Relaxed point defects in SnGe9 (P21)

Each is one defect in a periodic cell, named by the atoms that it adds and removes. Nearby atoms may have rearranged, and its site needn't be the most stable one. Unless it was free, the lattice is the bulk crystal's, which may come from another functional.

One interstitial Sn atom (Ge54Sn7, charge +2), relaxed in r2SCAN:
61
Lattice="-7.0283 -6.7042 0.0008 -3.5132 6.7042 -10.1485 3.5152 -6.7042 -10.1493" pbc="T T T"
Ge -5.868 -7.42 -18.316
Ge -1.187 -0.011 -18.196
Ge -4.67 -6.7 -16.311
Ge -2.339 -3.363 -16.214
Ge -2.378 -0.882 -16.23
Ge -4.625 -4.24 -16.127
Ge -5.984 -7.664 -14.492
Ge -1.156 -4.24 -14.252
Ge -5.912 -3.319 -14.279
Ge -5.906 -0.859 -14.336
Ge -1.2 -0.011 -14.265
Ge -1.172 -6.71 -14.247
Ge -8.191 -4.241 -14.231
Ge 1.153 -3.397 -14.174
Sn -4.768 -6.779 -12.377
Ge -4.716 -4.025 -12.263
Ge -2.283 -3.333 -12.276
Ge -4.636 -10.777 -12.165
Ge -2.284 -10.075 -12.231
Ge -2.203 -7.607 -12.211
Ge -9.221 -0.889 -12.197
Ge -2.208 -0.877 -12.203
Sn -4.673 0.001 -12.185
Ge -4.642 2.627 -12.162
Ge -2.294 3.355 -12.243
Ge -1.109 -10.943 -10.28
Ge -8.178 -4.234 -10.269
Ge -1.021 -4.179 -10.271
Ge -1.017 -6.755 -10.161
Ge -8.185 0.003 -10.171
Ge -1.175 0.017 -10.167
Sn -3.537 -5.448 -10.102
Ge -5.909 -3.322 -10.14
Ge 1.275 -3.318 -10.129
Ge -5.84 3.312 -10.142
Ge -5.919 -7.567 -10.035
Ge 1.255 -7.641 -10.035
Ge -5.897 -0.856 -10.026
Sn -2.328 -10.097 -8.13
Ge -2.342 -7.463 -8.108
Ge 2.226 -4.253 -8.08
Sn -2.305 -3.284 -8.055
Ge -2.371 -0.67 -8.145
Ge -4.808 2.453 -8.094
Sn -2.344 3.358 -8.111
Ge -4.87 -4.174 -7.99
Ge -4.729 -0.004 -8.049
Ge -4.78 -6.75 -7.94
Ge -1.158 -6.698 -6.105
Ge -5.882 -0.857 -6.055
Ge -1.186 0.003 -6.103
Ge -5.937 -7.63 -5.967
Ge -8.169 -4.249 -5.957
Ge 1.163 -3.392 -6.047
Ge -1.124 -4.249 -5.934
Ge -5.906 -3.322 -5.946
Ge -2.406 -0.889 -4.176
Ge -4.68 -6.711 -4.078
Ge -4.651 -4.232 -4.066
Ge -2.348 -3.353 -4.015
Sn -1.14 0.002 -2.057

One interstitial Ge atom (Ge55Sn6, charge +2), relaxed in r2SCAN:
61
Lattice="-7.0283 -6.7042 0.0008 -3.5132 6.7042 -10.1485 3.5152 -6.7042 -10.1493" pbc="T T T"
Ge -5.862 -7.384 -18.265
Ge -1.203 -0.017 -18.189
Ge -4.663 -6.698 -16.231
Ge -2.332 -3.36 -16.185
Ge -2.356 -0.882 -16.204
Ge -4.619 -4.238 -16.09
Ge -5.894 -7.577 -14.31
Ge -5.894 -0.889 -14.316
Ge -1.154 -0.011 -14.255
Ge -1.18 -6.71 -14.21
Ge -8.144 -4.234 -14.229
Ge -1.144 -4.236 -14.225
Ge -5.841 -3.352 -14.167
Ge 1.144 -3.327 -14.105
Ge -2.248 -0.932 -12.276
Ge -2.322 3.38 -12.3
Ge -2.276 -10.056 -12.218
Ge -2.203 -7.595 -12.164
Sn -4.665 -6.701 -12.163
Ge -4.637 -4.075 -12.157
Ge -2.279 -3.385 -12.228
Ge -9.227 -0.873 -12.166
Sn -4.689 0.005 -12.164
Ge -4.627 -10.769 -12.133
Ge -4.654 2.63 -12.133
Ge -1.109 -10.944 -10.262
Ge -1.093 -4.254 -10.275
Ge -8.149 -4.204 -10.34
Ge -5.823 -3.329 -10.153
Ge -1.182 -0.053 -10.245
Ge -1.136 -6.709 -10.145
Ge 1.188 -3.379 -10.117
Ge -8.171 0.008 -10.138
Ge -5.858 3.357 -10.131
Ge -5.875 -7.613 -10.019
Ge 1.139 -7.595 -9.999
Ge -5.893 -0.872 -10.004
Ge -4.793 -10.961 -8.088
Sn -2.32 -10.081 -8.103
Ge -2.295 -7.449 -8.124
Ge -7.207 -5.466 -8.134
Ge -4.747 -4.2 -8.072
Sn -2.239 -3.353 -8.105
Ge -2.396 -0.718 -8.122
Ge -4.833 2.461 -8.088
Sn -2.378 3.39 -8.107
Ge -4.656 -6.739 -8.022
Ge -4.746 0.006 -8.032
Ge -1.145 -6.714 -6.091
Ge -5.852 -7.612 -6.013
Ge 1.195 -3.394 -6.048
Ge -5.818 -3.339 -5.999
Ge -5.875 -0.861 -6.032
Ge -1.176 -0.057 -5.988
Ge -1.096 -4.254 -5.931
Ge -8.142 -4.213 -5.876
Ge -4.666 -6.72 -4.058
Ge -2.433 -0.927 -4.072
Ge -4.647 -4.244 -4.047
Ge -2.339 -3.385 -4.01
Sn -1.156 0.005 -1.985

One interstitial Ge atom (Ge55Sn6, charge -2), loosely relaxed in r2SCAN:
61
Lattice="-7.0283 -6.7042 0.0008 -3.5132 6.7042 -10.1485 3.5152 -6.7042 -10.1493" pbc="T T T"
Ge -5.878 -7.442 -18.321
Ge -1.205 -0.045 -18.22
Ge -4.658 -6.76 -16.31
Ge -4.603 -4.301 -16.188
Ge -2.348 -3.367 -16.161
Ge -2.38 -0.884 -16.227
Ge -6.07 -3.302 -14.57
Ge -5.956 -0.816 -14.56
Ge -5.896 -7.583 -14.371
Ge -8.29 -4.254 -14.341
Ge -1.087 -4.262 -14.257
Ge -1.163 -0.035 -14.285
Ge -1.139 -6.749 -14.222
Ge 1.204 -3.369 -14.184
Ge -5.691 -2.839 -12.304
Ge -2.285 3.289 -12.258
Ge -4.612 -10.783 -12.15
Ge -2.257 -10.063 -12.229
Ge -2.221 -7.599 -12.205
Sn -4.691 -6.696 -12.209
Ge -2.078 -3.383 -12.217
Ge -9.178 -0.943 -12.22
Ge -2.158 -0.919 -12.221
Sn -4.7 -0.269 -12.242
Ge -4.64 2.469 -12.178
Ge -4.058 -4.383 -11.219
Ge -1.111 -10.952 -10.289
Ge -1.128 -6.707 -10.211
Ge -8.259 -4.291 -10.216
Ge -0.941 -4.23 -10.236
Ge -1.148 -0.053 -10.159
Ge -8.178 -0.016 -10.172
Ge -5.829 3.29 -10.169
Ge -5.873 -7.618 -10.054
Ge 1.149 -7.631 -10.061
Ge 1.304 -3.379 -10.087
Ge -6.072 -3.294 -9.899
Ge -5.89 -0.808 -9.927
Ge -2.349 -7.419 -8.224
Sn -2.378 -3.349 -8.198
Ge -2.389 -0.717 -8.157
Ge -4.738 -10.969 -8.053
Sn -2.285 -10.062 -8.144
Ge -4.712 -6.719 -8.091
Ge -4.844 2.486 -8.055
Sn -2.389 3.332 -8.064
Ge -4.829 -4.248 -7.999
Ge -4.721 0.031 -7.98
Ge -1.145 -6.649 -6.249
Ge -5.885 -7.582 -6.113
Ge -1.186 -4.202 -6.051
Ge 1.087 -3.366 -6.126
Ge -1.163 -0.017 -6.145
Ge -8.119 -4.245 -5.962
Ge -5.825 -3.371 -5.97
Ge -5.858 -0.89 -6.02
Ge -2.357 -0.92 -4.187
Ge -4.713 -6.712 -4.14
Ge -4.656 -4.228 -4.05
Ge -2.321 -3.405 -4.032
Sn -1.113 -0.028 -2.044

One interstitial Ge atom (Ge55Sn6, charge -1, atomic moments summing to 0.6 μB), loosely relaxed in r2SCAN:
61
Lattice="-7.0283 -6.7042 0.0008 -3.5132 6.7042 -10.1485 3.5152 -6.7042 -10.1493" pbc="T T T"
Ge -5.878 -7.442 -18.331
Ge -1.206 -0.039 -18.231
Ge -4.664 -6.752 -16.319
Ge -4.582 -4.298 -16.239
Ge -2.33 -3.362 -16.185
Ge -2.382 -0.882 -16.242
Ge -6.04 -3.32 -14.607
Ge -5.951 -0.829 -14.56
Ge -5.922 -7.586 -14.391
Ge -8.275 -4.25 -14.338
Ge -1.185 -0.027 -14.284
Ge -1.151 -6.747 -14.218
Ge -1.133 -4.262 -14.234
Ge 1.17 -3.365 -14.171
Ge -5.586 -2.88 -12.347
Sn -4.721 -0.19 -12.252
Ge -2.268 3.313 -12.264
Ge -4.62 -10.782 -12.153
Ge -2.26 -10.073 -12.224
Ge -2.225 -7.615 -12.204
Sn -4.706 -6.741 -12.221
Ge -2.145 -3.363 -12.195
Ge -9.19 -0.924 -12.223
Ge -2.194 -0.9 -12.212
Ge -4.631 2.521 -12.177
Ge -4.057 -4.489 -11.126
Ge -8.196 -4.284 -10.252
Ge -1.142 -6.706 -10.21
Ge -0.974 -4.231 -10.233
Ge -8.17 -0.017 -10.176
Ge -1.148 -0.041 -10.158
Ge -5.827 3.307 -10.164
Ge 1.138 -7.62 -10.062
Ge 1.283 -3.385 -10.094
Ge -5.883 -7.631 -10.044
Ge -5.985 -3.32 -9.876
Ge -5.876 -0.827 -9.947
Sn -2.296 -10.059 -8.175
Ge -2.355 -7.421 -8.221
Sn -2.377 -3.341 -8.171
Ge -2.386 -0.711 -8.151
Ge -4.747 -10.973 -8.064
Ge -4.714 -6.721 -8.084
Ge -4.816 2.475 -8.075
Sn -2.355 3.337 -8.099
Ge -4.723 0.019 -7.983
Ge -4.822 -4.256 -7.928
Ge -1.147 -6.646 -6.247
Ge -5.882 -7.587 -6.106
Ge 1.099 -3.366 -6.121
Ge -1.16 -0.015 -6.139
Ge -8.146 -4.249 -5.952
Ge -1.175 -4.203 -6.033
Ge -5.868 -0.893 -6.017
Ge -5.852 -3.369 -5.932
Ge -2.367 -0.907 -4.19
Ge -4.706 -6.707 -4.138
Ge -4.647 -4.231 -4.036
Ge -2.323 -3.385 -4.031
Sn -1.128 -0.02 -2.047
Ge -4.614 -4.255 -0.147
